Relaxed structures from a DFT study of Re on Hf's site beside a vacancy of S in free-standing monolayer 1T-HfS2

They can include metastable forms and reference structures, such as a clean host or a free molecule. Learned potentials proposed many of the starting structures, and made any amorphous part.

A slab (Hf35ReS71, charge +1, net moment 2 μB), relaxed in HSE06:
107
Lattice="21.8967 0 0 -10.9484 18.9631 0 0 0 19" pbc="T T F"
S 3.806 4.282 7.935
S 18.09 4.28 7.94
S -0.002 4.177 8.013
S 10.949 16.72 8.016
S -1.86 7.396 8.063
S 1.858 7.396 8.061
S 5.513 7.385 8.131
S 16.384 7.384 8.135
S -3.674 10.548 8.132
S 3.673 10.549 8.13
S 0 10.558 8.102
S -1.833 13.712 8.15
S 1.61 1.01 8.186
S 5.432 1.033 8.157
S 9.114 1.044 8.18
S 12.784 1.044 8.182
S 16.464 1.034 8.162
S 20.288 1.008 8.196
S 7.32 4.212 8.156
S 10.949 4.211 8.181
S 14.577 4.212 8.161
S 9.135 7.367 8.19
S 12.762 7.367 8.192
S 7.32 10.53 8.165
S 10.949 10.519 8.19
S 14.577 10.528 8.166
S -5.498 13.706 8.161
S 1.833 13.713 8.15
S 5.498 13.708 8.162
S 9.14 13.68 8.175
S 12.757 13.679 8.175
S -7.354 16.847 8.15
S -3.674 16.85 8.159
S 7.354 16.849 8.154
S 0 16.854 8.168
S 3.675 16.851 8.161
Hf 2.06 3.292 9.174
Hf 19.837 3.291 9.179
Re 10.954 18.568 9.332
Hf 0 6.338 9.418
Hf -3.696 6.404 9.541
Hf 3.696 6.405 9.537
Hf -1.82 9.508 9.518
Hf 1.82 9.508 9.516
Hf 5.547 3.117 9.564
Hf 9.141 3.136 9.598
Hf 12.755 3.137 9.601
Hf 16.349 3.118 9.571
Hf 7.314 6.316 9.616
Hf 10.948 6.316 9.637
Hf 14.583 6.316 9.619
Hf 5.497 9.515 9.578
Hf 9.128 9.473 9.628
Hf 12.769 9.473 9.629
Hf 16.4 9.515 9.58
Hf 10.948 12.618 9.624
Hf -3.657 12.661 9.573
Hf 0 12.665 9.569
Hf 3.657 12.661 9.573
Hf 7.311 12.652 9.597
Hf 14.586 12.652 9.597
Hf -5.503 15.823 9.601
Hf -1.835 15.814 9.603
Hf 1.834 15.814 9.605
Hf 5.503 15.822 9.602
Hf 9.144 15.783 9.628
Hf 12.754 15.782 9.626
Hf -7.49 18.943 9.554
Hf -3.71 18.939 9.582
Hf -0.001 18.946 9.6
Hf 3.707 18.939 9.586
Hf 7.483 18.944 9.561
S -1.809 5.158 10.807
S 1.81 5.158 10.803
S 3.515 2.187 10.868
S 18.381 2.187 10.874
S 0 8.376 10.918
S 7.269 2.098 11.031
S 10.947 2.096 11.046
S 14.625 2.098 11.036
S 9.113 5.248 11.047
S 12.782 5.248 11.05
S 5.435 5.255 10.976
S 16.461 5.256 10.981
S -3.625 8.42 10.985
S 3.625 8.419 10.982
S 7.28 8.424 11.037
S 14.616 8.425 11.039
S -5.467 11.586 11.021
S -1.822 11.573 10.984
S 1.822 11.572 10.984
S 5.467 11.585 11.019
S -7.313 14.746 11.037
S 0 14.745 11.02
S 7.314 14.746 11.038
S -3.67 14.752 11.019
S 3.669 14.752 11.02
S -9.283 17.906 10.984
S -5.56 17.935 10.998
S -1.849 17.912 11.024
S 1.847 17.912 11.025
S 5.558 17.935 11.003
S 9.289 17.909 10.981
S 10.948 8.419 11.065
S 9.116 11.583 11.051
S 12.78 11.583 11.052
S 10.949 14.738 11.058

A slab (Hf35ReS71, net moment 1 μB), relaxed in HSE06:
107
Lattice="21.8967 0 0 -10.9484 18.9631 0 0 0 19" pbc="T T F"
S 10.946 16.704 7.903
S 3.797 4.236 7.971
S 18.097 4.236 7.967
S 0 4.11 8.059
S -1.85 7.368 8.067
S 1.85 7.368 8.07
S 5.501 7.37 8.123
S 16.393 7.37 8.118
S -3.662 10.546 8.124
S -0.001 10.545 8.108
S 3.66 10.546 8.127
S 7.303 10.538 8.13
S 10.946 10.517 8.12
S 14.59 10.539 8.128
S 9.118 13.701 8.107
S 12.775 13.702 8.106
S 5.452 1.028 8.207
S 9.116 1.039 8.211
S 12.778 1.039 8.21
S 16.443 1.028 8.204
S 7.321 4.199 8.171
S 10.946 4.2 8.186
S 14.572 4.198 8.168
S 9.129 7.36 8.158
S 12.763 7.36 8.156
S -5.48 13.725 8.157
S -1.831 13.706 8.164
S 1.829 13.706 8.165
S 5.478 13.724 8.158
S -7.311 16.901 8.165
S -3.668 16.853 8.198
S -0.001 16.851 8.197
S 3.665 16.853 8.196
S 7.309 16.9 8.164
S 1.601 0.917 8.348
S 20.296 0.917 8.347
Hf 2.06 3.234 9.229
Hf 19.834 3.234 9.225
Hf -0.002 6.303 9.437
Hf 3.696 6.391 9.541
Hf 18.198 6.391 9.537
Hf -1.826 9.493 9.52
Hf 1.823 9.493 9.522
Hf 10.947 12.707 9.508
Hf 9.257 15.942 9.549
Hf 12.637 15.943 9.547
Hf 5.559 3.124 9.608
Hf 9.145 3.147 9.622
Hf 12.749 3.147 9.62
Hf 16.335 3.125 9.604
Hf 7.32 6.335 9.599
Hf 10.947 6.342 9.61
Hf 14.574 6.335 9.595
Hf 5.513 9.534 9.558
Hf 9.133 9.518 9.568
Hf 12.761 9.518 9.566
Hf 16.381 9.533 9.554
Hf -3.676 12.653 9.585
Hf -0.001 12.653 9.582
Hf 3.674 12.653 9.588
Hf 7.356 12.72 9.571
Hf 14.538 12.72 9.569
Hf -5.543 15.802 9.637
Hf -1.844 15.796 9.622
Hf 1.842 15.796 9.621
Hf 5.542 15.802 9.635
Re 10.95 18.4 9.568
Hf -7.4 18.935 9.634
Hf -3.682 18.922 9.626
Hf -0.001 18.938 9.628
Hf 3.68 18.922 9.624
Hf 7.396 18.936 9.631
S -1.817 5.139 10.824
S 1.813 5.139 10.826
S 3.558 2.194 10.933
S 18.336 2.195 10.93
S -0.002 8.355 10.92
S 5.45 5.273 10.988
S 9.12 5.271 11.041
S 12.776 5.271 11.039
S 16.445 5.273 10.984
S -3.634 8.41 10.971
S 3.631 8.41 10.975
S 7.296 8.439 11.006
S 10.948 8.444 11.016
S 14.599 8.439 11.003
S -5.485 11.58 10.999
S -1.826 11.553 10.989
S 1.822 11.554 10.99
S 5.482 11.58 11.002
S 9.139 11.6 10.989
S 12.755 11.6 10.987
S -3.667 14.735 11.039
S -0.001 14.727 11.038
S 3.665 14.736 11.039
S 10.948 14.727 11.006
S -7.343 14.755 11.013
S 7.341 14.756 11.014
S 7.29 2.103 11.067
S 10.948 2.1 11.069
S 14.604 2.104 11.064
S -9.2 17.888 11.097
S -5.52 17.918 11.069
S -1.836 17.897 11.063
S 1.834 17.898 11.062
S 5.518 17.919 11.067
S 9.201 17.89 11.094

A slab (Hf35ReS71, charge -1), relaxed in HSE06:
107
Lattice="21.8967 0 0 -10.9484 18.9631 0 0 0 19" pbc="T T F"
S 10.943 16.697 7.835
S 3.8 4.234 7.931
S 18.094 4.234 7.926
S 0.001 4.141 7.991
S -1.856 7.385 8.033
S 1.854 7.385 8.035
S 9.127 7.348 8.132
S 12.767 7.348 8.131
S 5.502 7.37 8.095
S 16.392 7.37 8.093
S 7.3 10.54 8.106
S 10.946 10.507 8.085
S 14.593 10.541 8.103
S -3.664 10.561 8.112
S -0.001 10.565 8.099
S 3.661 10.56 8.115
S 9.116 13.698 8.074
S 12.775 13.7 8.073
S 5.424 1.01 8.214
S 9.11 1.022 8.221
S 12.785 1.021 8.22
S 16.472 1.009 8.21
S 7.317 4.185 8.155
S 10.948 4.184 8.171
S 14.579 4.185 8.153
S -5.483 13.74 8.161
S -1.832 13.72 8.178
S 1.829 13.72 8.179
S 5.478 13.738 8.165
S -3.679 16.849 8.216
S -0.001 16.846 8.22
S 3.676 16.847 8.217
S -7.32 16.909 8.164
S 7.309 16.901 8.162
S 1.566 0.923 8.29
S 20.329 0.923 8.269
Hf 2.049 3.218 9.166
Hf 19.845 3.216 9.158
Hf -0.001 6.306 9.389
Hf 3.692 6.384 9.507
Hf 18.202 6.383 9.505
Hf -1.827 9.501 9.501
Hf 1.824 9.502 9.503
Hf 5.514 9.536 9.535
Hf 9.134 9.517 9.533
Hf 12.759 9.517 9.532
Hf 16.379 9.535 9.532
Hf 10.944 12.721 9.473
Hf 9.292 15.968 9.521
Hf 12.594 15.966 9.516
Re 10.91 18.361 9.51
Hf 5.538 3.095 9.577
Hf 9.139 3.131 9.605
Hf 12.759 3.13 9.603
Hf 16.36 3.089 9.572
Hf 7.314 6.323 9.575
Hf 10.948 6.333 9.583
Hf 14.582 6.321 9.574
Hf -3.687 12.67 9.588
Hf -0.001 12.668 9.593
Hf 3.684 12.672 9.591
Hf 7.364 12.733 9.556
Hf 14.527 12.734 9.553
Hf -3.731 18.922 9.634
Hf 0.003 18.935 9.642
Hf 3.74 18.921 9.633
Hf -5.584 15.826 9.661
Hf -1.856 15.81 9.65
Hf 1.858 15.811 9.653
Hf 5.585 15.831 9.667
Hf -7.555 18.912 9.658
Hf 7.577 18.905 9.656
S -1.807 5.131 10.768
S 1.803 5.134 10.773
S 3.518 2.205 10.908
S 18.384 2.203 10.902
S -3.634 8.404 10.944
S -0.002 8.352 10.89
S 3.63 8.404 10.947
S 5.438 5.27 10.957
S 9.118 5.269 11.018
S 12.778 5.268 11.017
S 16.457 5.268 10.953
S 7.297 8.434 10.978
S 10.948 8.438 10.985
S 14.597 8.434 10.975
S -1.831 11.549 10.984
S 1.825 11.549 10.986
S -5.495 11.574 10.986
S 5.491 11.573 10.99
S 9.145 11.588 10.96
S 12.749 11.589 10.958
S 7.364 14.746 11.018
S 10.948 14.702 10.987
S -7.37 14.751 11.011
S 7.275 2.113 11.06
S 10.949 2.11 11.066
S 14.623 2.113 11.058
S -3.68 14.734 11.052
S -0.003 14.728 11.057
S 3.674 14.733 11.056
S -9.279 17.87 11.136
S -5.558 17.928 11.075
S -1.848 17.909 11.076
S 1.846 17.91 11.076
S 5.555 17.928 11.075
S 9.247 17.857 11.165

A slab (Hf35ReS71, charge +2, net moment 3 μB), relaxed in rev-vdW-DF2:
107
Lattice="21.7761 0 0 -10.888 18.8586 0 0 0 19" pbc="T T F"
S 3.782 4.245 7.924
S 17.992 4.244 7.928
S -0.001 4.115 8
S -1.852 7.332 8.018
S 1.851 7.333 8.018
S 0.001 10.478 8.026
S 10.887 16.624 7.955
S 5.432 1.051 8.091
S 9.07 1.061 8.121
S 12.708 1.061 8.125
S 16.344 1.05 8.099
S 7.281 4.197 8.134
S 14.496 4.195 8.138
S 5.487 7.335 8.101
S 16.289 7.333 8.101
S -3.66 10.473 8.064
S 3.66 10.474 8.068
S 7.288 10.47 8.125
S 14.487 10.468 8.121
S -5.473 13.618 8.08
S -1.824 13.624 8.055
S 1.827 13.625 8.059
S 5.473 13.619 8.088
S 9.093 13.611 8.123
S 12.68 13.611 8.119
S -7.301 16.757 8.076
S -3.644 16.769 8.072
S 0.002 16.773 8.08
S 3.646 16.769 8.08
S 7.299 16.758 8.083
S 1.622 0.971 8.171
S 20.153 0.97 8.176
S 10.889 4.202 8.156
S 9.089 7.333 8.168
S 12.688 7.331 8.168
S 10.887 10.47 8.161
Hf 2.05 3.271 9.194
Hf 19.726 3.271 9.197
Re 10.889 18.455 9.295
Hf 0 6.296 9.395
Hf -3.675 6.373 9.528
Hf 3.675 6.373 9.526
Hf -1.808 9.446 9.467
Hf 1.808 9.446 9.469
Hf 16.309 9.463 9.547
Hf -3.629 12.574 9.507
Hf 0 12.58 9.491
Hf 3.629 12.574 9.513
Hf -5.441 15.708 9.512
Hf -1.813 15.707 9.516
Hf 1.813 15.707 9.52
Hf 5.441 15.708 9.522
Hf -7.271 18.841 9.492
Hf -3.629 18.833 9.532
Hf 0 18.841 9.55
Hf 3.629 18.833 9.54
Hf 7.271 18.842 9.5
Hf 5.531 3.128 9.579
Hf 9.098 3.137 9.593
Hf 12.678 3.137 9.597
Hf 16.244 3.128 9.586
Hf 7.279 6.295 9.608
Hf 10.888 6.293 9.638
Hf 14.497 6.295 9.61
Hf 9.08 9.429 9.619
Hf 12.696 9.429 9.617
Hf 5.467 9.463 9.55
Hf 7.269 12.578 9.564
Hf 10.888 12.558 9.607
Hf 14.507 12.578 9.557
Hf 9.062 15.69 9.583
Hf 12.715 15.69 9.579
S -1.8 5.132 10.82
S 1.801 5.131 10.818
S 3.52 2.142 10.868
S 18.257 2.144 10.874
S 0 8.329 10.895
S -1.808 11.51 10.937
S 1.806 11.509 10.94
S -9.224 17.862 10.904
S 9.229 17.862 10.907
S 7.243 2.067 11.025
S 10.886 2.068 11.037
S 14.532 2.068 11.031
S 5.408 5.231 10.991
S 16.367 5.233 10.995
S -3.6 8.383 10.971
S 3.6 8.381 10.972
S 7.237 8.389 11.04
S 14.54 8.391 11.039
S -5.429 11.533 10.99
S 5.429 11.531 10.996
S 9.062 11.539 11.046
S 12.716 11.54 11.044
S -7.255 14.682 11
S -3.639 14.668 10.96
S -0.002 14.655 10.958
S 3.637 14.668 10.968
S 7.257 14.682 11.007
S 10.89 14.694 11.024
S -5.498 17.818 10.968
S -1.83 17.793 10.983
S 1.827 17.793 10.988
S 5.498 17.819 10.976
S 9.063 5.222 11.06
S 12.712 5.223 11.062
S 10.888 8.387 11.076

A slab (Hf35ReS71, charge +1, net moment 2 μB), relaxed in rev-vdW-DF2:
107
Lattice="21.7761 0 0 -10.888 18.8586 0 0 0 19" pbc="T T F"
S 3.772 4.225 7.916
S 10.929 16.628 7.921
S -0.03 4.107 8.021
S 17.993 4.232 7.985
S 1.838 7.336 8.033
S 5.433 1.028 8.115
S 7.281 4.181 8.131
S -1.858 7.333 8.058
S 5.475 7.329 8.094
S 16.294 7.331 8.134
S -3.654 10.479 8.112
S -0.003 10.486 8.075
S 3.648 10.488 8.091
S 7.277 10.477 8.115
S 10.897 10.462 8.139
S 14.501 10.47 8.14
S -5.459 13.622 8.13
S -1.821 13.626 8.12
S 1.824 13.629 8.118
S 5.463 13.645 8.118
S 9.096 13.617 8.103
S 12.705 13.61 8.112
S -7.285 16.745 8.101
S -3.642 16.756 8.133
S 0 16.762 8.145
S 3.65 16.766 8.148
S 7.286 16.801 8.127
S 1.597 0.914 8.199
S 9.068 1.039 8.161
S 12.71 1.047 8.176
S 16.358 1.041 8.181
S 10.892 4.187 8.171
S 14.5 4.184 8.177
S 9.089 7.324 8.152
S 12.695 7.324 8.175
S 20.168 0.952 8.298
Hf 2.034 3.226 9.169
Hf 19.722 3.267 9.267
Hf 0.005 6.287 9.42
Re 10.818 18.374 9.441
Hf 3.672 6.363 9.523
Hf -1.805 9.445 9.514
Hf 1.818 9.445 9.503
Hf 5.482 9.483 9.546
Hf -7.329 18.84 9.493
Hf 5.519 3.115 9.571
Hf 9.09 3.131 9.603
Hf 12.674 3.132 9.628
Hf 16.24 3.117 9.642
Hf 7.271 6.296 9.589
Hf 10.881 6.3 9.634
Hf 14.49 6.295 9.635
Hf -3.68 6.373 9.57
Hf 9.072 9.447 9.585
Hf 12.687 9.442 9.618
Hf 16.301 9.468 9.581
Hf -3.634 12.578 9.566
Hf 0.008 12.583 9.554
Hf 3.653 12.58 9.561
Hf 7.309 12.647 9.564
Hf 10.874 12.588 9.56
Hf 14.495 12.59 9.586
Hf -5.462 15.715 9.577
Hf -1.814 15.707 9.587
Hf 1.835 15.709 9.584
Hf 5.499 15.708 9.599
Hf 12.679 15.7 9.577
Hf 9.177 15.817 9.553
Hf -3.651 18.825 9.582
Hf -0.002 18.836 9.6
Hf 3.644 18.824 9.596
Hf 7.305 18.832 9.623
S 1.803 5.099 10.808
S 3.512 2.144 10.871
S -1.795 5.141 10.865
S 0.006 8.317 10.927
S 7.23 2.08 11.044
S 18.245 2.168 10.955
S 5.408 5.227 10.981
S 16.357 5.245 11.034
S -3.603 8.382 11.011
S 3.608 8.364 10.976
S 7.244 8.387 11.023
S -5.439 11.527 11.031
S -1.806 11.502 10.992
S 1.817 11.498 10.984
S 5.449 11.521 11.004
S 9.076 11.538 11.027
S 12.697 11.538 11.038
S -7.279 14.679 11.031
S -3.645 14.664 11.023
S 0.002 14.651 11.023
S 3.647 14.66 11.023
S 7.294 14.681 11.021
S 10.896 14.669 11.032
S -9.23 17.842 10.969
S -5.519 17.826 11.006
S -1.836 17.799 11.04
S 1.823 17.796 11.048
S 10.874 2.078 11.07
S 14.516 2.075 11.084
S 9.053 5.228 11.055
S 12.697 5.231 11.079
S 10.875 8.39 11.063
S 14.526 8.393 11.057
S 5.483 17.814 11.06
S 9.153 17.81 11.058

A slab (Hf35ReS71, net moment 1 μB), relaxed in rev-vdW-DF2:
107
Lattice="21.7761 0 0 -10.888 18.8586 0 0 0 19" pbc="T T F"
S 3.77 4.218 7.894
S 17.995 4.237 7.938
S 10.949 16.619 7.864
S -0.019 4.128 7.974
S -1.859 7.346 8.03
S 1.84 7.346 8.008
S 5.416 1.012 8.126
S 7.279 4.173 8.109
S 10.892 4.176 8.144
S 14.504 4.177 8.145
S 5.472 7.329 8.065
S 9.087 7.315 8.116
S 12.699 7.318 8.14
S 16.296 7.334 8.104
S -3.653 10.492 8.101
S -0.004 10.5 8.066
S 3.643 10.497 8.075
S 7.272 10.479 8.081
S 10.897 10.457 8.096
S 14.507 10.475 8.113
S -5.458 13.635 8.13
S -1.823 13.635 8.131
S 1.821 13.638 8.124
S 9.091 13.621 8.06
S 12.709 13.612 8.087
S 5.457 13.653 8.115
S -7.283 16.761 8.112
S -3.647 16.752 8.149
S 7.269 16.787 8.104
S 1.565 0.912 8.21
S 9.062 1.025 8.162
S 12.71 1.031 8.169
S 16.37 1.025 8.161
S 20.17 0.959 8.22
S 0 16.756 8.157
S 3.654 16.757 8.153
Hf 2.025 3.216 9.142
Hf 19.728 3.256 9.203
Hf 0.002 6.289 9.387
Re 10.725 18.33 9.413
Hf 5.513 3.1 9.547
Hf 3.671 6.361 9.495
Hf 18.093 6.369 9.541
Hf -1.808 9.451 9.498
Hf 1.818 9.454 9.486
Hf 5.483 9.488 9.517
Hf 9.074 9.452 9.54
Hf 10.869 12.606 9.514
Hf 7.315 12.663 9.536
Hf 9.2 15.856 9.513
Hf -7.387 18.836 9.528
Hf 9.092 3.12 9.58
Hf 12.685 3.115 9.594
Hf 16.259 3.08 9.589
Hf 7.272 6.291 9.559
Hf 10.886 6.295 9.596
Hf 14.499 6.283 9.603
Hf 12.688 9.446 9.576
Hf 16.295 9.475 9.559
Hf -3.643 12.589 9.571
Hf 0.01 12.595 9.562
Hf 3.662 12.599 9.557
Hf 14.478 12.614 9.572
Hf -5.496 15.724 9.598
Hf -1.822 15.717 9.607
Hf 1.85 15.722 9.604
Hf 5.533 15.737 9.62
Hf 12.621 15.736 9.566
Hf -3.665 18.821 9.587
Hf 0.018 18.831 9.602
Hf 3.711 18.82 9.591
Hf 7.472 18.804 9.608
S -1.792 5.13 10.818
S 1.797 5.101 10.777
S 3.506 2.165 10.865
S 18.273 2.172 10.914
S 0.006 8.316 10.904
S 7.228 2.091 11.035
S 5.408 5.231 10.952
S 9.056 5.23 11.024
S 12.699 5.228 11.044
S 16.361 5.237 10.993
S -3.605 8.376 10.986
S 3.611 8.361 10.95
S 7.248 8.385 10.987
S 10.874 8.388 11.022
S 14.52 8.389 11.024
S -5.449 11.521 11.017
S -1.81 11.498 10.988
S 1.82 11.494 10.978
S 5.458 11.515 10.984
S 9.079 11.529 10.986
S 12.685 11.53 11.004
S 10.881 14.643 11.011
S -7.299 14.674 11.028
S -3.653 14.663 11.034
S 0.002 14.652 11.035
S 3.653 14.655 11.031
S 7.315 14.671 11.012
S -9.279 17.825 10.965
S -5.533 17.833 11.022
S -1.839 17.808 11.048
S 10.88 2.088 11.055
S 14.532 2.084 11.062
S 1.831 17.806 11.05
S 5.507 17.82 11.05
S 9.141 17.772 11.136

A slab (Hf35ReS71, charge -1), relaxed in rev-vdW-DF2:
107
Lattice="21.7761 0 0 -10.888 18.8586 0 0 0 19" pbc="T T F"
S 10.888 16.601 7.843
S 3.775 4.212 7.925
S 18.001 4.213 7.924
S 0.001 4.125 7.969
S -1.85 7.347 8.023
S 1.85 7.346 8.024
S 7.272 4.164 8.143
S 14.505 4.164 8.143
S 5.474 7.326 8.09
S 9.079 7.307 8.128
S 12.697 7.307 8.128
S 16.303 7.326 8.09
S -3.646 10.5 8.102
S 0 10.505 8.084
S 3.646 10.5 8.102
S 7.265 10.479 8.098
S 10.888 10.45 8.084
S 14.511 10.48 8.098
S 9.073 13.616 8.061
S 12.703 13.617 8.062
S -7.275 16.794 8.14
S 7.275 16.793 8.14
S 1.563 0.909 8.242
S 20.212 0.91 8.238
S 5.394 1.002 8.187
S 9.06 1.016 8.198
S 12.717 1.016 8.198
S 16.384 1.002 8.187
S 10.888 4.164 8.158
S -1.822 13.641 8.159
S 1.823 13.641 8.159
S -5.456 13.658 8.15
S 5.456 13.658 8.15
S -3.659 16.751 8.194
S 0 16.75 8.195
S 3.66 16.751 8.194
Hf 2.032 3.205 9.172
Hf 19.745 3.206 9.17
Hf 0 6.276 9.387
Hf 3.674 6.356 9.523
Hf 18.102 6.356 9.522
Hf -1.815 9.452 9.505
Hf 1.815 9.452 9.505
Hf 5.488 9.488 9.543
Hf 9.086 9.463 9.547
Hf 12.691 9.463 9.547
Hf 16.289 9.488 9.543
Hf 10.888 12.646 9.495
Hf 9.223 15.847 9.534
Hf 12.552 15.848 9.534
Re 10.882 18.275 9.502
Hf 5.506 3.072 9.582
Hf 9.088 3.108 9.601
Hf 12.689 3.108 9.601
Hf 16.271 3.072 9.581
Hf 7.273 6.286 9.588
Hf 10.888 6.297 9.596
Hf 14.503 6.286 9.588
Hf -3.664 12.602 9.591
Hf 0 12.601 9.591
Hf 3.665 12.602 9.591
Hf 7.326 12.665 9.564
Hf 14.45 12.666 9.565
Hf -1.847 15.723 9.646
Hf 1.847 15.723 9.646
Hf -7.509 18.802 9.638
Hf -3.714 18.815 9.625
Hf 0 18.825 9.634
Hf 3.716 18.815 9.625
Hf 7.514 18.801 9.639
Hf -5.551 15.741 9.662
Hf 5.551 15.741 9.662
S -1.79 5.104 10.794
S 1.79 5.104 10.795
S 3.493 2.178 10.92
S 18.285 2.178 10.919
S 0 8.307 10.909
S 5.409 5.234 10.981
S 9.068 5.232 11.041
S 12.709 5.232 11.041
S 16.368 5.234 10.98
S -3.608 8.361 10.974
S 3.609 8.361 10.974
S 7.257 8.387 11.005
S 10.888 8.389 11.016
S 14.519 8.387 11.005
S -5.461 11.511 11.014
S -1.816 11.489 11.002
S 1.817 11.488 11.002
S 5.461 11.51 11.013
S 9.093 11.525 10.99
S 12.683 11.525 10.99
S 10.888 14.621 11.023
S -7.323 14.666 11.047
S 7.322 14.665 11.048
S 7.233 2.094 11.074
S 10.889 2.093 11.078
S 14.544 2.094 11.074
S 0 14.648 11.068
S -3.656 14.653 11.069
S 3.656 14.653 11.069
S -5.525 17.827 11.086
S -1.836 17.809 11.085
S 1.837 17.809 11.085
S 5.526 17.827 11.085
S -9.219 17.775 11.153
S 9.215 17.771 11.157
